Relaxed crystal structures

LaTaC2 (R-3m), relaxed in r2SCAN:
{"group": "R-3m", "cell": {"a": 3.353, "c": 17.991}, "sites": [["La", "3a", 0, 0, 0], ["Ta", "3b", 0, 0, 0.5], ["C", "6c", 0, 0, 0.232]]}

LaTaC2 (P4/nmm), relaxed in r2SCAN:
{"group": "P4/nmm", "origin": 2, "cell": {"a": 4.091, "c": 7.904}, "sites": [["La", "2c", 0.25, 0.25, 0.8375], ["Ta", "2c", 0.25, 0.25, 0.4188], ["C", "2c", 0.25, 0.25, 0.1645], ["C", "2b", 0.75, 0.25, 0.5]]}

YTaC2 (P4/nmm), relaxed in r2SCAN:
{"group": "P4/nmm", "origin": 2, "cell": {"a": 3.975, "c": 7.742}, "sites": [["Y", "2c", 0.25, 0.25, 0.8485], ["Ta", "2c", 0.25, 0.25, 0.4122], ["C", "2c", 0.25, 0.25, 0.1521], ["C", "2b", 0.75, 0.25, 0.5]]}

YTaC2 (Fd-3m), relaxed in r2SCAN:
{"group": "Fd-3m", "origin": 2, "cell": {"a": 9.446}, "sites": [["Y", "16c", 0, 0, 0], ["Ta", "16d", 0.5, 0.5, 0.5], ["C", "32e", 0.2611, 0.2611, 0.2611]]}

CeTaC2 (Pmmn), relaxed in r2SCAN:
{"group": "Pmmn", "origin": 2, "cell": {"a": 3.588, "b": 4.266, "c": 7.954}, "sites": [["Ce", "2a", 0.25, 0.25, 0.1555], ["Ta", "2a", 0.25, 0.25, 0.5814], ["C", "2a", 0.25, 0.25, 0.8441], ["C", "2b", 0.25, 0.75, 0.5696]]}

YTaC2 (Pmmn), relaxed in r2SCAN:
{"group": "Pmmn", "origin": 2, "cell": {"a": 3.596, "b": 4.209, "c": 7.806}, "sites": [["Y", "2a", 0.25, 0.25, 0.1537], ["Ta", "2a", 0.25, 0.25, 0.5871], ["C", "2a", 0.25, 0.25, 0.8474], ["C", "2b", 0.25, 0.75, 0.5641]]}

CeTaC2 (Pnma), relaxed in PBEsol:
{"group": "Pnma", "cell": {"a": 5.848, "b": 3.423, "c": 11.141}, "sites": [["Ce", "4c", 0.0807, 0.25, 0.14], ["Ta", "4c", 0.4155, 0.25, 0.8932], ["C", "4c", 0.1635, 0.25, 0.7525], ["C", "4c", 0.721, 0.25, 0.0154]]}

CeTaC2 (C2/m), relaxed in r2SCAN:
{"group": "C2/m", "cell": {"a": 11.884, "b": 3.464, "c": 5.881, "beta": 109.12}, "sites": [["Ce", "4i", 0.3904, 0, 0.6752], ["Ta", "4i", 0.1425, 0, 0.8461], ["C", "4i", 0.2677, 0, 0.2288], ["C", "2a", 0, 0, 0], ["C", "2c", 0, 0, 0.5]]}

LaTaC2 (C2/m), relaxed in r2SCAN:
{"group": "C2/m", "cell": {"a": 11.764, "b": 3.753, "c": 5.962, "beta": 108.2}, "sites": [["La", "4i", 0.3922, 0, 0.6727], ["Ta", "4i", 0.141, 0, 0.8471], ["C", "4i", 0.2851, 0, 0.2062], ["C", "2a", 0, 0, 0], ["C", "2c", 0, 0, 0.5]]}

CeTaC2 (R-3m), relaxed in r2SCAN:
{"group": "R-3m", "cell": {"a": 3.305, "c": 17.298}, "sites": [["Ce", "3a", 0, 0, 0], ["Ta", "3b", 0, 0, 0.5], ["C", "6c", 0, 0, 0.2369]]}

CeTaC2 (Fd-3m), relaxed in r2SCAN:
{"group": "Fd-3m", "origin": 2, "cell": {"a": 9.583}, "sites": [["Ce", "16c", 0, 0, 0], ["Ta", "16d", 0.5, 0.5, 0.5], ["C", "32e", 0.2625, 0.2625, 0.2625]]}
